Relaxed crystal structures

Ag5In2 (Cccm), relaxed in r2SCAN:
{"group": "Cccm", "cell": {"a": 7.03, "b": 12.709, "c": 6.004}, "sites": [["Ag", "4a", 0, 0, 0.25], ["Ag", "8h", 0, 0.228, 0.25], ["Ag", "8l", 0.2136, 0.3801, 0], ["In", "8l", 0.1957, 0.6059, 0]]}

Ag4In3 (I4/mmm), relaxed in r2SCAN:
{"group": "I4/mmm", "cell": {"a": 3.659, "c": 20.95}, "sites": [["Ag", "4e", 0, 0, 0.1391], ["Ag", "4e", 0, 0, 0.429], ["In", "2a", 0, 0, 0], ["In", "4e", 0, 0, 0.2925]]}

Ag4In3 (I4/mmm), no spin, relaxed in r2SCAN:
{"group": "I4/mmm", "cell": {"a": 3.659, "c": 20.95}, "sites": [["Ag", "4e", 0, 0, 0.1391], ["Ag", "4e", 0, 0, 0.429], ["In", "2a", 0, 0, 0], ["In", "4e", 0, 0, 0.2925]]}

Ag3CdIn (P21/m), relaxed in r2SCAN:
{"group": "P2_1/m", "cell": {"a": 5.211, "b": 4.813, "c": 7.952, "beta": 108.72}, "sites": [["Ag", "2e", 0.0543, 0.25, 0.2996], ["Ag", "2e", 0.2727, 0.25, 0.6979], ["Ag", "2e", 0.8747, 0.25, 0.9042], ["Cd", "2e", 0.6861, 0.25, 0.5155], ["In", "2e", 0.4533, 0.25, 0.1077]]}

Ag6HgIn (Amm2), relaxed in r2SCAN:
{"group": "Amm2", "cell": {"a": 4.824, "b": 5.883, "c": 10.33}, "sites": [["Ag", "2a", 0, 0, 0], ["Ag", "2b", 0.5, 0, 0.3312], ["Ag", "4d", 0, 0.2475, 0.248], ["Ag", "4e", 0.5, 0.2455, 0.0855], ["Hg", "2a", 0, 0, 0.4993], ["In", "2b", 0.5, 0, 0.8338]]}

Ag3In2 (P-3m1), relaxed in r2SCAN:
{"group": "P-3m1", "cell": {"a": 4.655, "c": 5.619}, "sites": [["Ag", "1a", 0, 0, 0], ["Ag", "2d", "1/3", "2/3", 0.1495], ["In", "2d", "1/3", "2/3", 0.6482]]}

AgIn (Pnma), relaxed in r2SCAN:
{"group": "Pnma", "cell": {"a": 6.143, "b": 4.596, "c": 5.898}, "sites": [["Ag", "4c", 0.0357, 0.25, 0.1491], ["In", "4c", 0.1468, 0.25, 0.6294]]}

Ag5TlIn7 (Imm2), relaxed in r2SCAN:
{"group": "Imm2", "cell": {"a": 5.864, "b": 9.976, "c": 9.947}, "sites": [["Ag", "2a", 0, 0, 0], ["Ag", "8e", 0.2482, 0.2526, 0.4804], ["Tl", "2b", 0, 0.5, 0.712], ["In", "2a", 0, 0, 0.4638], ["In", "2b", 0, 0.5, 0.0759], ["In", "2b", 0, 0.5, 0.3785], ["In", "4d", 0, 0.1581, 0.7387], ["In", "4d", 0, 0.1972, 0.2251]]}

CaAg2In (Fm-3m), relaxed in r2SCAN:
{"group": "Fm-3m", "cell": {"a": 7.004}, "sites": [["Ca", "4a", 0, 0, 0], ["Ag", "8c", 0.25, 0.25, 0.25], ["In", "4b", 0.5, 0.5, 0.5]]}
